Relaxed structures from a DFT study of an adlayer of Al(CH3) on Al-terminated θ-CuAl2(001)

They can include metastable forms and reference structures, such as a clean host or a free molecule. Learned potentials proposed many of the starting structures, and made any amorphous part.

A slab (Al78C14Cu24H42), relaxed in rev-vdW-DF2 with the first 48 atoms held:
158
Lattice="12.0884 0 0 0 12.0884 0 0 0 27.5" pbc="T T F"
Al 3.979 0.957 6
Al 10.023 0.957 6
Al 0.957 2.065 6
Al 7.001 2.065 6
Al 5.088 3.979 6
Al 11.132 3.979 6
Al 2.065 5.088 6
Al 8.11 5.088 6
Al 3.979 7.001 6
Al 10.023 7.001 6
Al 0.957 8.11 6
Al 7.001 8.11 6
Al 5.088 10.023 6
Al 11.132 10.023 6
Al 2.065 11.132 6
Al 8.11 11.132 6
Cu 0 0 7.218
Cu 6.044 0 7.218
Cu 3.022 3.022 7.218
Cu 9.066 3.022 7.218
Cu 0 6.044 7.218
Cu 6.044 6.044 7.218
Cu 3.022 9.066 7.218
Cu 9.066 9.066 7.218
Al 2.065 0.957 8.435
Al 8.11 0.957 8.435
Al 5.088 2.065 8.435
Al 11.132 2.065 8.435
Al 0.957 3.979 8.435
Al 7.001 3.979 8.435
Al 3.979 5.088 8.435
Al 10.023 5.088 8.435
Al 2.065 7.001 8.435
Al 8.11 7.001 8.435
Al 5.088 8.11 8.435
Al 11.132 8.11 8.435
Al 0.957 10.023 8.435
Al 7.001 10.023 8.435
Al 3.979 11.132 8.435
Al 10.023 11.132 8.435
Cu 0 0 9.653
Cu 6.044 0 9.653
Cu 3.022 3.022 9.653
Cu 9.066 3.022 9.653
Cu 0 6.044 9.653
Cu 6.044 6.044 9.653
Cu 3.022 9.066 9.653
Cu 9.066 9.066 9.653
Al 10.007 0.915 10.803
Al 3.99 0.963 10.82
Al 0.959 2.077 10.825
Al 6.993 2.087 10.817
Al 5.078 3.998 10.82
Al 11.146 3.977 10.788
Al 8.107 5.074 10.834
Al 3.964 6.96 10.8
Al 10.021 6.976 10.8
Al 0.95 8.105 10.823
Al 6.99 8.133 10.819
Al 2.072 11.127 10.796
Al 8.113 11.148 10.813
Al 2.047 5.045 10.932
Al 11.123 10.038 10.883
Al 5.071 10.069 10.887
Cu 0.022 0.024 12.113
Cu 6.052 0.063 12.135
Cu 3.023 3.006 12.094
Cu 9.074 2.987 12.052
Cu 12.083 6.019 12.144
Cu 6.071 6.06 12.147
Cu 3.015 9.024 12.101
Cu 9.043 9.059 12.13
Al 2.242 0.846 13.041
Al 11.164 2.114 13.027
Al 5.166 8.226 13.024
Al 5.224 2.237 13.087
Al 8.31 6.835 13.094
Al 2.167 6.88 13.083
Al 11.185 8.17 13.085
Al 8.161 0.998 13.154
Al 10.181 4.83 13.216
Al 1.042 10.104 13.15
Al 7.099 10.192 13.213
Al 7.169 4.074 13.27
Al 4.128 4.934 13.25
Al 4.037 11.033 13.329
Al 10.08 11.098 13.295
Al 1.02 3.948 13.432
Al 6.133 6.379 14.648
Al 0.138 0.207 14.676
Al 6.066 0.227 14.703
Al 3.178 2.77 14.729
Al 12.064 6.178 14.677
Al 2.972 8.908 14.664
Al 9.003 8.899 14.677
Al 8.697 5.301 15.322
Al 2.532 5.414 15.306
Al 5.628 9.559 15.271
Al 11.624 9.649 15.266
Al 9.548 0.593 15.354
Al 7.768 2.676 15.442
Al 10.612 3.165 15.39
C 0.972 0.39 16.469
C 5.632 6.138 16.544
H 1.881 11.86 16.504
C 5.454 0.301 16.591
H 1.248 1.433 16.624
C 11.721 6.421 16.61
C 2.699 8.893 16.628
C 8.737 8.883 16.64
C 3.292 2.602 16.715
H 4.684 6.652 16.735
H 4.489 11.873 16.688
H 5.505 5.071 16.769
H 10.79 6.97 16.769
H 5.314 1.346 16.86
H 7.846 8.301 16.892
H 1.738 8.435 16.873
H 3.33 1.552 17.014
H 2.703 9.922 17.014
H 8.599 9.911 16.991
H 4.2 3.109 17.071
H 11.651 5.458 17.122
H 0.455 6.978 17.067
H 3.488 8.334 17.14
H 2.432 3.062 17.212
C 11.413 3.073 17.217
H 0.369 3.411 17.242
H 6.386 6.552 17.221
H 9.592 8.461 17.174
H 0.296 0.09 17.278
C 9.254 0.245 17.298
C 2.564 5.558 17.297
C 8.735 5.615 17.295
C 5.712 9.449 17.263
C 11.766 9.652 17.256
H 6.168 11.947 17.293
C 7.25 2.775 17.376
H 8.288 11.854 17.508
H 11.388 2.041 17.586
H 6.379 3.418 17.565
H 8.846 6.665 17.574
H 5.715 8.419 17.636
H 6.608 9.95 17.642
H 0.588 10.155 17.592
H 1.683 5.035 17.692
H 3.456 5.084 17.72
H 7.802 5.243 17.727
H 2.52 6.591 17.658
H 11.74 8.653 17.701
H 4.839 9.959 17.684
H 10.906 10.201 17.652
H 10.05 11.712 17.722
H 9.27 1.204 17.83
H 7.046 1.791 17.806
H 9.56 5.058 17.75
H 8.103 3.199 17.925
H 10.841 3.683 17.93

A slab (Al78C14Cu24H42), relaxed in rev-vdW-DF2 with the first 48 atoms held:
158
Lattice="12.0884 0 0 0 12.0884 0 0 0 27.5" pbc="T T F"
Al 3.979 0.957 6
Al 10.023 0.957 6
Al 0.957 2.065 6
Al 7.001 2.065 6
Al 5.088 3.979 6
Al 11.132 3.979 6
Al 2.065 5.088 6
Al 8.11 5.088 6
Al 3.979 7.001 6
Al 10.023 7.001 6
Al 0.957 8.11 6
Al 7.001 8.11 6
Al 5.088 10.023 6
Al 11.132 10.023 6
Al 2.065 11.132 6
Al 8.11 11.132 6
Cu 0 0 7.218
Cu 6.044 0 7.218
Cu 3.022 3.022 7.218
Cu 9.066 3.022 7.218
Cu 0 6.044 7.218
Cu 6.044 6.044 7.218
Cu 3.022 9.066 7.218
Cu 9.066 9.066 7.218
Al 2.065 0.957 8.435
Al 8.11 0.957 8.435
Al 5.088 2.065 8.435
Al 11.132 2.065 8.435
Al 0.957 3.979 8.435
Al 7.001 3.979 8.435
Al 3.979 5.088 8.435
Al 10.023 5.088 8.435
Al 2.065 7.001 8.435
Al 8.11 7.001 8.435
Al 5.088 8.11 8.435
Al 11.132 8.11 8.435
Al 0.957 10.023 8.435
Al 7.001 10.023 8.435
Al 3.979 11.132 8.435
Al 10.023 11.132 8.435
Cu 0 0 9.653
Cu 6.044 0 9.653
Cu 3.022 3.022 9.653
Cu 9.066 3.022 9.653
Cu 0 6.044 9.653
Cu 6.044 6.044 9.653
Cu 3.022 9.066 9.653
Cu 9.066 9.066 9.653
Al 10.006 0.915 10.803
Al 3.99 0.963 10.82
Al 0.959 2.078 10.823
Al 6.993 2.087 10.816
Al 5.079 3.999 10.82
Al 11.146 3.978 10.787
Al 8.108 5.075 10.833
Al 3.963 6.96 10.8
Al 10.021 6.976 10.8
Al 0.95 8.105 10.823
Al 6.99 8.133 10.819
Al 2.073 11.127 10.795
Al 8.111 11.147 10.814
Al 2.047 5.045 10.933
Al 11.123 10.037 10.883
Al 5.071 10.069 10.887
Cu 0.022 0.025 12.113
Cu 6.051 0.063 12.135
Cu 3.024 3.007 12.095
Cu 9.074 2.987 12.051
Cu 12.083 6.017 12.145
Cu 6.071 6.061 12.148
Cu 3.015 9.023 12.1
Cu 9.044 9.059 12.13
Al 2.245 0.844 13.04
Al 11.167 2.118 13.022
Al 5.165 8.227 13.024
Al 5.228 2.238 13.087
Al 8.312 6.834 13.094
Al 2.165 6.881 13.085
Al 11.185 8.168 13.085
Al 1.042 10.103 13.149
Al 8.16 0.997 13.151
Al 10.181 4.829 13.216
Al 4.127 4.939 13.249
Al 7.099 10.191 13.214
Al 7.173 4.077 13.269
Al 4.037 11.031 13.33
Al 10.077 11.097 13.294
Al 1.022 3.95 13.434
Al 6.135 6.384 14.648
Al 0.127 0.204 14.669
Al 6.065 0.226 14.702
Al 3.186 2.773 14.727
Al 12.063 6.176 14.68
Al 2.969 8.907 14.667
Al 9.005 8.896 14.677
Al 8.7 5.299 15.323
Al 2.533 5.416 15.307
Al 5.627 9.559 15.271
Al 11.627 9.645 15.264
Al 9.543 0.594 15.354
Al 7.763 2.677 15.439
Al 10.61 3.163 15.389
C 0.972 0.398 16.456
C 5.631 6.137 16.543
H 1.882 11.868 16.492
C 5.456 0.301 16.592
H 1.246 1.442 16.605
C 11.722 6.426 16.613
C 2.7 8.895 16.631
C 8.741 8.887 16.641
C 3.292 2.602 16.714
H 4.685 6.652 16.734
H 4.493 11.869 16.693
H 5.502 5.069 16.762
H 10.791 6.976 16.772
H 5.313 1.345 16.861
H 7.849 8.308 16.895
H 1.739 8.44 16.88
H 3.329 1.553 17.012
H 2.707 9.926 17.015
H 8.606 9.916 16.991
H 4.199 3.109 17.075
H 11.653 5.465 17.129
H 0.456 6.985 17.067
H 3.489 8.336 17.143
H 2.431 3.063 17.209
C 11.41 3.077 17.216
H 0.364 3.423 17.245
H 6.385 6.547 17.223
H 9.596 8.463 17.176
H 0.298 0.101 17.269
C 9.257 0.249 17.301
C 2.566 5.56 17.299
C 8.734 5.62 17.295
C 5.714 9.448 17.263
C 11.769 9.658 17.255
H 6.173 11.949 17.292
C 7.248 2.776 17.373
H 8.294 11.855 17.518
H 11.393 2.045 17.586
H 6.377 3.42 17.563
H 8.835 6.671 17.571
H 5.718 8.419 17.636
H 6.61 9.95 17.641
H 0.588 10.167 17.589
H 10.905 10.205 17.647
H 1.684 5.038 17.694
H 3.457 5.086 17.721
H 7.805 5.239 17.727
H 2.523 6.593 17.659
H 11.746 8.662 17.706
H 4.841 9.959 17.685
H 10.059 11.721 17.721
H 9.273 1.211 17.829
H 7.044 1.793 17.805
H 9.564 5.071 17.752
H 8.101 3.2 17.92
H 10.831 3.682 17.928

A slab (Al78C14Cu24H42), relaxed in rev-vdW-DF2 with the first 48 atoms held:
158
Lattice="12.0884 0 0 0 12.0884 0 0 0 27.5" pbc="T T F"
Al 3.979 0.957 6
Al 10.023 0.957 6
Al 0.957 2.065 6
Al 7.001 2.065 6
Al 5.088 3.979 6
Al 11.132 3.979 6
Al 2.065 5.088 6
Al 8.11 5.088 6
Al 3.979 7.001 6
Al 10.023 7.001 6
Al 0.957 8.11 6
Al 7.001 8.11 6
Al 5.088 10.023 6
Al 11.132 10.023 6
Al 2.065 11.132 6
Al 8.11 11.132 6
Cu 0 0 7.218
Cu 6.044 0 7.218
Cu 3.022 3.022 7.218
Cu 9.066 3.022 7.218
Cu 0 6.044 7.218
Cu 6.044 6.044 7.218
Cu 3.022 9.066 7.218
Cu 9.066 9.066 7.218
Al 2.065 0.957 8.435
Al 8.11 0.957 8.435
Al 5.088 2.065 8.435
Al 11.132 2.065 8.435
Al 0.957 3.979 8.435
Al 7.001 3.979 8.435
Al 3.979 5.088 8.435
Al 10.023 5.088 8.435
Al 2.065 7.001 8.435
Al 8.11 7.001 8.435
Al 5.088 8.11 8.435
Al 11.132 8.11 8.435
Al 0.957 10.023 8.435
Al 7.001 10.023 8.435
Al 3.979 11.132 8.435
Al 10.023 11.132 8.435
Cu 0 0 9.653
Cu 6.044 0 9.653
Cu 3.022 3.022 9.653
Cu 9.066 3.022 9.653
Cu 0 6.044 9.653
Cu 6.044 6.044 9.653
Cu 3.022 9.066 9.653
Cu 9.066 9.066 9.653
Al 10.006 0.915 10.803
Al 3.99 0.963 10.823
Al 0.959 2.077 10.825
Al 6.991 2.086 10.819
Al 5.079 3.996 10.821
Al 11.145 3.978 10.788
Al 8.105 5.071 10.836
Al 3.966 6.959 10.798
Al 10.02 6.974 10.8
Al 0.95 8.106 10.822
Al 6.99 8.132 10.818
Al 2.073 11.129 10.795
Al 8.112 11.147 10.815
Al 2.047 5.043 10.928
Al 11.122 10.039 10.883
Al 5.07 10.07 10.887
Cu 0.021 0.025 12.113
Cu 6.052 0.061 12.136
Cu 3.022 3.005 12.091
Cu 9.074 2.987 12.053
Cu 12.085 6.019 12.143
Cu 6.071 6.057 12.148
Cu 3.015 9.022 12.1
Cu 9.042 9.056 12.129
Al 2.238 0.848 13.044
Al 11.167 2.117 13.025
Al 5.17 8.224 13.025
Al 5.215 2.227 13.096
Al 8.312 6.828 13.093
Al 2.18 6.869 13.076
Al 11.19 8.175 13.08
Al 8.156 1.001 13.159
Al 10.188 4.824 13.223
Al 1.047 10.113 13.152
Al 7.099 10.193 13.216
Al 7.164 4.064 13.271
Al 4.138 4.915 13.26
Al 4.036 11.033 13.329
Al 10.08 11.1 13.291
Al 1.028 3.946 13.431
Al 6.131 6.37 14.648
Al 0.132 0.216 14.68
Al 6.059 0.223 14.71
Al 3.174 2.749 14.744
Al 12.077 6.185 14.669
Al 2.971 8.901 14.659
Al 9.01 8.899 14.669
Al 8.693 5.29 15.322
Al 2.536 5.402 15.307
Al 5.625 9.555 15.271
Al 11.627 9.65 15.262
Al 9.534 0.575 15.358
Al 7.758 2.666 15.448
Al 10.595 3.148 15.395
C 0.962 0.383 16.476
C 5.63 6.129 16.545
H 1.867 11.846 16.507
C 5.444 0.293 16.598
H 1.245 1.423 16.638
C 11.72 6.411 16.601
C 2.701 8.886 16.622
C 8.738 8.87 16.63
C 3.285 2.596 16.732
H 4.685 6.645 16.739
H 4.477 11.866 16.692
H 5.5 5.061 16.766
H 10.785 6.954 16.759
H 5.303 1.338 16.868
H 7.847 8.287 16.876
H 1.739 8.43 16.869
H 3.321 1.549 17.039
H 2.706 9.917 17.007
H 8.6 9.896 16.988
H 4.194 3.105 17.087
H 11.654 5.444 17.105
H 0.448 6.969 17.068
H 3.49 8.327 17.134
H 2.426 3.061 17.225
C 11.403 3.062 17.219
H 0.36 3.397 17.24
H 6.388 6.538 17.221
H 9.593 8.444 17.163
H 0.283 0.082 17.283
C 9.239 0.223 17.301
C 2.562 5.554 17.298
C 8.732 5.608 17.294
C 5.715 9.438 17.263
C 11.766 9.643 17.252
H 6.154 11.937 17.303
C 7.243 2.764 17.383
H 8.27 11.837 17.507
H 11.376 2.032 17.593
H 6.372 3.409 17.573
H 8.832 6.658 17.572
H 5.721 8.407 17.632
H 6.612 9.938 17.64
H 0.587 10.146 17.591
H 10.905 10.191 17.648
H 1.681 5.029 17.691
H 3.453 5.083 17.723
H 7.803 5.226 17.727
H 2.515 6.588 17.656
H 11.739 8.644 17.695
H 4.843 9.947 17.688
H 10.031 11.685 17.724
H 9.259 1.182 17.835
H 7.039 1.78 17.812
H 9.562 5.059 17.75
H 8.097 3.188 17.93
H 10.833 3.677 17.931

A slab (Al80C16Cu24H48), relaxed in rev-vdW-DF2 with the first 48 atoms held:
168
Lattice="12.0884 0 0 0 12.0884 0 0 0 27.5" pbc="T T F"
Al 3.979 0.957 6
Al 10.023 0.957 6
Al 0.957 2.065 6
Al 7.001 2.065 6
Al 5.088 3.979 6
Al 11.132 3.979 6
Al 2.065 5.088 6
Al 8.11 5.088 6
Al 3.979 7.001 6
Al 10.023 7.001 6
Al 0.957 8.11 6
Al 7.001 8.11 6
Al 5.088 10.023 6
Al 11.132 10.023 6
Al 2.065 11.132 6
Al 8.11 11.132 6
Cu 0 0 7.218
Cu 6.044 0 7.218
Cu 3.022 3.022 7.218
Cu 9.066 3.022 7.218
Cu 0 6.044 7.218
Cu 6.044 6.044 7.218
Cu 3.022 9.066 7.218
Cu 9.066 9.066 7.218
Al 2.065 0.957 8.435
Al 8.11 0.957 8.435
Al 5.088 2.065 8.435
Al 11.132 2.065 8.435
Al 0.957 3.979 8.435
Al 7.001 3.979 8.435
Al 3.979 5.088 8.435
Al 10.023 5.088 8.435
Al 2.065 7.001 8.435
Al 8.11 7.001 8.435
Al 5.088 8.11 8.435
Al 11.132 8.11 8.435
Al 0.957 10.023 8.435
Al 7.001 10.023 8.435
Al 3.979 11.132 8.435
Al 10.023 11.132 8.435
Cu 0 0 9.653
Cu 6.044 0 9.653
Cu 3.022 3.022 9.653
Cu 9.066 3.022 9.653
Cu 0 6.044 9.653
Cu 6.044 6.044 9.653
Cu 3.022 9.066 9.653
Cu 9.066 9.066 9.653
Al 3.924 0.891 10.705
Al 10.036 0.974 10.848
Al 0.902 2.102 10.768
Al 7.009 2.069 10.813
Al 5.091 3.983 10.829
Al 11.106 3.978 10.784
Al 8.125 5.082 10.834
Al 2.097 5.155 10.751
Al 11.141 10.002 10.831
Al 2.04 11.062 10.802
Al 8.149 11.126 10.777
Al 3.987 7.038 10.869
Al 10.042 7.021 10.881
Al 0.952 8.146 10.873
Al 6.998 8.13 10.868
Al 5.037 10.031 10.922
Cu 12.075 0.006 12.047
Cu 2.953 3.028 12.03
Cu 6.083 0.016 12.051
Cu 9.056 2.983 12.148
Cu 0.004 6.117 12.079
Cu 6.026 6.058 12.17
Cu 2.977 9.042 12.211
Cu 9.129 9.009 12.177
Al 2.137 0.815 12.889
Al 0.896 4.038 12.949
Al 4.929 1.991 12.995
Al 8.398 0.734 13.085
Al 6.899 3.855 13.127
Al 3.836 5.113 13.093
Al 7.056 10.081 13.079
Al 10.205 4.944 13.158
Al 8.198 6.812 13.155
Al 5.111 8.158 13.247
Al 1.098 10.293 13.316
Al 10.303 10.902 13.301
Al 4.073 11.176 13.346
Al 11.283 1.966 13.355
Al 1.882 7.03 13.402
Al 11.222 8.046 13.472
Al 2.671 2.74 14.546
Al 6.28 0.384 14.59
Al 9.118 2.938 14.649
Al 5.935 5.828 14.677
Al 8.899 8.939 14.701
Al 3.056 9.087 14.795
Al 1.19 0.366 15.315
Al 5.224 3.151 15.31
Al 11.846 4.052 15.323
Al 9.643 6.235 15.347
Al 5.62 10.022 15.308
Al 10.388 0.443 15.39
Al 2.461 5.253 15.389
Al 11.763 10.061 15.481
Al 0.213 6.806 15.666
C 8.345 3.138 16.459
H 7.684 4.01 16.494
C 5.927 6.549 16.525
C 8.686 9.226 16.644
H 3.351 0.327 16.739
H 7.757 2.246 16.696
H 4.963 7.04 16.695
H 6.731 7.28 16.652
C 2.913 8.968 16.766
H 8.527 10.288 16.853
C 2.286 0.477 16.991
H 2.027 8.385 17.024
H 8.454 0.343 17.13
H 11.777 2.148 17.149
C 11.944 3.235 17.146
H 7.845 8.659 17.056
C 9.552 0.382 17.205
H 9.114 3.257 17.232
H 3.779 8.47 17.216
H 9.583 8.903 17.178
H 2.82 9.965 17.214
C 5.268 2.748 17.269
C 2.978 5.402 17.308
H 6.043 5.764 17.286
C 9.173 6.036 17.275
C 5.736 10.149 17.302
H 2.195 1.475 17.448
H 8.134 5.741 17.44
H 5.742 1.772 17.458
H 3.934 4.904 17.496
C 11.922 10.109 17.482
H 4.234 2.688 17.637
H 0.849 3.414 17.583
H 4.831 10.688 17.614
H 6.624 10.741 17.559
H 9.821 5.28 17.734
H 3.053 6.437 17.66
C 0.127 6.918 17.676
H 9.813 1.276 17.787
H 11.199 3.689 17.817
H 9.345 6.981 17.801
H 5.777 9.152 17.767
H 12.019 11.165 17.77
H 9.887 11.595 17.771
H 2.003 11.828 17.756
H 5.81 3.502 17.858
H 2.21 4.902 17.915
H 0.715 9.58 17.852
H 12.031 5.892 18.029
H 11.387 7.541 18.032
H 11.043 9.709 18.001
H 1.044 7.264 18.168
H 4.73 7.696 19.729
H 7.948 8.52 19.71
H 8.424 10.236 19.685
H 4.38 0.09 19.792
H 6.106 0.521 19.773
H 3.477 8.956 19.855
Al 5.846 10.036 20.034
C 4.463 8.64 20.234
C 7.745 9.507 20.158
C 5.362 11.937 20.231
H 8.048 9.438 21.218
H 5.306 0.125 21.298
H 4.326 8.391 21.301

A slab (Al80C16Cu24H48), relaxed in rev-vdW-DF2 with the first 48 atoms held:
168
Lattice="12.0884 0 0 0 12.0884 0 0 0 27.5" pbc="T T F"
Al 3.979 0.957 6
Al 10.023 0.957 6
Al 0.957 2.065 6
Al 7.001 2.065 6
Al 5.088 3.979 6
Al 11.132 3.979 6
Al 2.065 5.088 6
Al 8.11 5.088 6
Al 3.979 7.001 6
Al 10.023 7.001 6
Al 0.957 8.11 6
Al 7.001 8.11 6
Al 5.088 10.023 6
Al 11.132 10.023 6
Al 2.065 11.132 6
Al 8.11 11.132 6
Cu 0 0 7.218
Cu 6.044 0 7.218
Cu 3.022 3.022 7.218
Cu 9.066 3.022 7.218
Cu 0 6.044 7.218
Cu 6.044 6.044 7.218
Cu 3.022 9.066 7.218
Cu 9.066 9.066 7.218
Al 2.065 0.957 8.435
Al 8.11 0.957 8.435
Al 5.088 2.065 8.435
Al 11.132 2.065 8.435
Al 0.957 3.979 8.435
Al 7.001 3.979 8.435
Al 3.979 5.088 8.435
Al 10.023 5.088 8.435
Al 2.065 7.001 8.435
Al 8.11 7.001 8.435
Al 5.088 8.11 8.435
Al 11.132 8.11 8.435
Al 0.957 10.023 8.435
Al 7.001 10.023 8.435
Al 3.979 11.132 8.435
Al 10.023 11.132 8.435
Cu 0 0 9.653
Cu 6.044 0 9.653
Cu 3.022 3.022 9.653
Cu 9.066 3.022 9.653
Cu 0 6.044 9.653
Cu 6.044 6.044 9.653
Cu 3.022 9.066 9.653
Cu 9.066 9.066 9.653
Al 0.95 8.132 10.729
Al 3.953 0.934 10.803
Al 10.02 0.947 10.792
Al 0.932 2.083 10.796
Al 11.149 3.946 10.812
Al 5.106 3.97 10.804
Al 2.039 5.077 10.846
Al 9.97 6.915 10.768
Al 3.977 7.011 10.801
Al 6.948 8.184 10.78
Al 11.126 10.056 10.781
Al 6.993 2.077 10.875
Al 8.008 4.969 10.927
Al 5.048 10.105 10.916
Al 8.109 11.147 10.854
Al 2.064 11.165 10.856
Cu 2.975 3.02 12.03
Cu 0.033 0.098 12.097
Cu 9.071 2.959 12.108
Cu 12.051 6.027 12.095
Cu 5.997 6.127 12.091
Cu 9.045 9.029 12.118
Cu 2.959 9.115 12.12
Cu 6.081 0.058 12.17
Al 11.394 8.313 12.903
Al 8.303 6.727 13.017
Al 2.196 6.856 13.021
Al 4.955 2.121 13.079
Al 4.022 4.929 13.132
Al 5.248 8.299 13.062
Al 10.101 11.236 13.085
Al 8.226 0.974 13.321
Al 2.022 1.145 13.295
Al 11.101 2.011 13.267
Al 0.981 3.84 13.325
Al 10.233 4.733 13.313
Al 1.002 10.354 13.346
Al 3.923 11.27 13.321
Al 7.178 10.253 13.385
Al 7.257 3.521 13.698
Al 6.143 5.777 14.476
Al 0.067 6.117 14.53
Al 3.031 9.036 14.548
Al 9.421 9.07 14.509
Al 6.041 0.32 14.754
Al 4.608 3.37 15.336
Al 2.464 5.083 15.331
Al 8.658 5.019 15.449
Al 5.415 9.86 15.373
Al 8.978 11.689 15.548
Al 1.848 11.778 15.5
Al 11.502 10.583 15.646
Al 11.318 3.698 15.721
Al 8.82 2.313 15.812
Al 1.776 2.419 15.793
H 4.541 7.139 15.905
H 8.16 7.356 15.887
H 11.742 8.176 15.895
C 5.559 6.764 16.065
C 11.582 7.117 16.113
H 1.89 7.446 16.149
C 8.528 8.362 16.093
H 6.223 7.612 16.227
Al 11.396 1.085 16.337
H 10.515 6.957 16.284
C 2.322 8.435 16.278
H 7.665 8.996 16.302
C 5.613 0.728 16.642
H 1.521 9.102 16.596
H 4.586 1.111 16.695
H 6.302 1.485 17.019
H 5.568 6.17 16.982
H 0.038 6.876 17.03
H 9.153 8.331 16.989
H 6.354 4.11 17.101
H 3.068 8.387 17.076
C 5.312 3.779 17.16
C 2.574 5.579 17.279
H 3.088 10.394 17.327
C 2.597 11.365 17.301
H 5.677 11.951 17.303
C 8.466 5.578 17.371
C 5.471 9.548 17.373
C 8.508 11.18 17.435
H 3.393 6.28 17.468
C 11.377 4.395 17.615
H 4.731 4.588 17.607
H 1.649 6.041 17.64
H 7.475 6.005 17.565
H 4.887 8.658 17.632
C 11.45 9.896 17.557
H 3.303 0.028 17.658
H 9.205 6.329 17.668
H 10.804 9.021 17.682
H 8.7 10.132 17.666
H 7.467 11.41 17.676
C 2.215 2.341 17.775
C 8.352 2.308 17.779
H 5.261 2.923 17.839
H 10.966 5.394 17.757
H 6.485 9.384 17.758
H 2.753 4.679 17.871
H 0.353 9.626 17.946
H 5.043 10.391 17.927
H 3.288 2.45 17.975
H 7.539 2.995 18.027
H 0.327 4.405 17.963
H 8.604 4.708 18.02
H 1.755 11.329 18.008
H 9.148 11.777 18.092
H 8.078 1.321 18.159
H 1.878 1.407 18.223
H 11.056 10.699 18.189
H 9.242 2.635 18.334
H 1.688 3.15 18.294
H 10.816 3.712 18.263
C 11.442 1.062 18.356
H 0.085 0.316 18.697
H 10.475 0.806 18.806
H 11.754 2.031 18.761

A slab (Al80C16Cu24H48), relaxed in rev-vdW-DF2 with the first 48 atoms held:
168
Lattice="12.0884 0 0 0 12.0884 0 0 0 27.5" pbc="T T F"
Al 3.979 0.957 6
Al 10.023 0.957 6
Al 0.957 2.065 6
Al 7.001 2.065 6
Al 5.088 3.979 6
Al 11.132 3.979 6
Al 2.065 5.088 6
Al 8.11 5.088 6
Al 3.979 7.001 6
Al 10.023 7.001 6
Al 0.957 8.11 6
Al 7.001 8.11 6
Al 5.088 10.023 6
Al 11.132 10.023 6
Al 2.065 11.132 6
Al 8.11 11.132 6
Cu 0 0 7.218
Cu 6.044 0 7.218
Cu 3.022 3.022 7.218
Cu 9.066 3.022 7.218
Cu 0 6.044 7.218
Cu 6.044 6.044 7.218
Cu 3.022 9.066 7.218
Cu 9.066 9.066 7.218
Al 2.065 0.957 8.435
Al 8.11 0.957 8.435
Al 5.088 2.065 8.435
Al 11.132 2.065 8.435
Al 0.957 3.979 8.435
Al 7.001 3.979 8.435
Al 3.979 5.088 8.435
Al 10.023 5.088 8.435
Al 2.065 7.001 8.435
Al 8.11 7.001 8.435
Al 5.088 8.11 8.435
Al 11.132 8.11 8.435
Al 0.957 10.023 8.435
Al 7.001 10.023 8.435
Al 3.979 11.132 8.435
Al 10.023 11.132 8.435
Cu 0 0 9.653
Cu 6.044 0 9.653
Cu 3.022 3.022 9.653
Cu 9.066 3.022 9.653
Cu 0 6.044 9.653
Cu 6.044 6.044 9.653
Cu 3.022 9.066 9.653
Cu 9.066 9.066 9.653
Al 3.996 0.97 10.831
Al 10.041 0.97 10.831
Al 0.926 2.087 10.789
Al 6.97 2.087 10.788
Al 5.065 3.995 10.835
Al 11.11 3.995 10.835
Al 2.095 5.109 10.791
Al 8.139 5.109 10.79
Al 3.996 7.014 10.831
Al 10.041 7.014 10.831
Al 0.926 8.132 10.789
Al 6.97 8.132 10.788
Al 5.065 10.04 10.835
Al 11.11 10.039 10.835
Al 2.095 11.154 10.791
Al 8.139 11.154 10.79
Cu 0.05 0.006 12.121
Cu 6.094 0.006 12.121
Cu 2.975 3.034 12.115
Cu 9.02 3.034 12.115
Cu 0.05 6.05 12.121
Cu 6.094 6.051 12.121
Cu 2.975 9.079 12.115
Cu 9.02 9.079 12.115
Al 2.22 0.87 13.078
Al 8.265 0.868 13.077
Al 0.797 3.874 13.073
Al 6.84 3.872 13.071
Al 2.22 6.914 13.078
Al 8.265 6.913 13.077
Al 0.797 9.918 13.073
Al 6.84 9.916 13.071
Al 4.961 1.969 13.266
Al 11.008 1.969 13.265
Al 4.088 4.994 13.288
Al 10.136 4.994 13.289
Al 4.961 8.013 13.266
Al 11.008 8.014 13.265
Al 4.089 11.039 13.288
Al 10.136 11.038 13.289
Al 0.253 0.022 14.67
Al 6.293 0.021 14.666
Al 2.724 3.066 14.695
Al 8.773 3.065 14.689
Al 0.253 6.067 14.67
Al 6.293 6.065 14.665
Al 2.724 9.11 14.694
Al 8.772 9.109 14.69
Al 3.677 0.591 15.362
Al 9.724 0.591 15.362
Al 5.367 3.546 15.351
Al 11.416 3.546 15.351
Al 3.676 6.634 15.362
Al 9.725 6.636 15.362
Al 5.367 9.59 15.351
Al 11.415 9.59 15.351
C 6.77 0.412 16.547
C 6.77 6.456 16.547
C 0.725 0.407 16.554
H 1.222 1.379 16.607
H 7.268 1.383 16.595
C 2.434 3.493 16.619
C 8.478 3.498 16.61
C 0.726 6.452 16.555
H 1.223 7.423 16.608
H 7.269 7.427 16.595
C 2.434 9.538 16.618
C 8.478 9.542 16.611
H 7.432 3.756 16.736
H 1.389 9.791 16.749
H 7.432 9.8 16.738
H 1.388 3.747 16.751
H 3.012 4.373 16.904
H 9.058 4.377 16.893
H 1.418 5.681 16.893
H 7.462 5.686 16.886
H 3.013 10.418 16.901
H 9.058 10.421 16.894
H 1.419 11.726 16.892
H 7.463 11.731 16.887
H 5.93 0.422 17.238
H 11.973 0.414 17.244
H 5.93 6.467 17.238
H 11.973 6.459 17.244
H 2.669 2.683 17.316
H 8.707 2.689 17.31
H 2.669 8.728 17.315
H 8.707 8.733 17.311
C 3.731 0.508 17.376
C 9.773 0.511 17.376
C 5.468 3.459 17.366
C 11.508 3.458 17.367
C 3.731 6.552 17.375
C 9.773 6.555 17.376
C 5.468 9.504 17.366
C 11.509 9.502 17.367
H 4.336 1.353 17.721
H 10.38 1.354 17.721
H 0.014 2.608 17.72
H 6.065 2.611 17.717
H 4.212 5.638 17.742
H 10.248 5.64 17.745
H 4.336 7.397 17.719
H 10.38 7.398 17.722
H 0.015 8.653 17.72
H 6.065 8.655 17.717
H 4.21 11.683 17.742
H 10.248 11.684 17.745
H 4.472 3.378 17.807
H 10.511 3.379 17.804
H 5.928 4.371 17.768
H 11.969 4.369 17.771
H 4.472 9.422 17.807
H 10.511 9.423 17.804
H 5.928 10.415 17.768
H 11.969 10.413 17.771
H 2.752 0.589 17.855
H 8.793 0.596 17.853
H 2.753 6.632 17.855
H 8.793 6.639 17.853
